Relaxed crystal structures

CrAsO4 (Pnma), relaxed in HSE06:
{"group": "Pnma", "cell": {"a": 8.971, "b": 6.28, "c": 4.801}, "sites": [["Cr", "4a", 0, 0, 0], ["As", "4c", 0.1797, 0.25, 0.4774], ["O", "4c", 0.1134, 0.25, 0.8128], ["O", "4c", 0.3696, 0.25, 0.419], ["O", "8d", 0.124, 0.0272, 0.3241]]}

CrAsO4 (Imma), relaxed in HSE06:
{"group": "Imma", "cell": {"a": 10.62, "b": 13.33, "c": 6.49}, "sites": [["Cr", "4a", 0, 0, 0], ["Cr", "8g", 0.25, 0.1356, 0.25], ["As", "4e", 0, 0.25, 0.0633], ["As", "8g", 0.25, 0.5737, 0.25], ["O", "8h", 0, 0.1439, 0.9286], ["O", "8i", 0.1294, 0.25, 0.2194], ["O", "16j", 0.1362, 0.0182, 0.2068], ["O", "16j", 0.215, 0.1402, 0.5447]]}
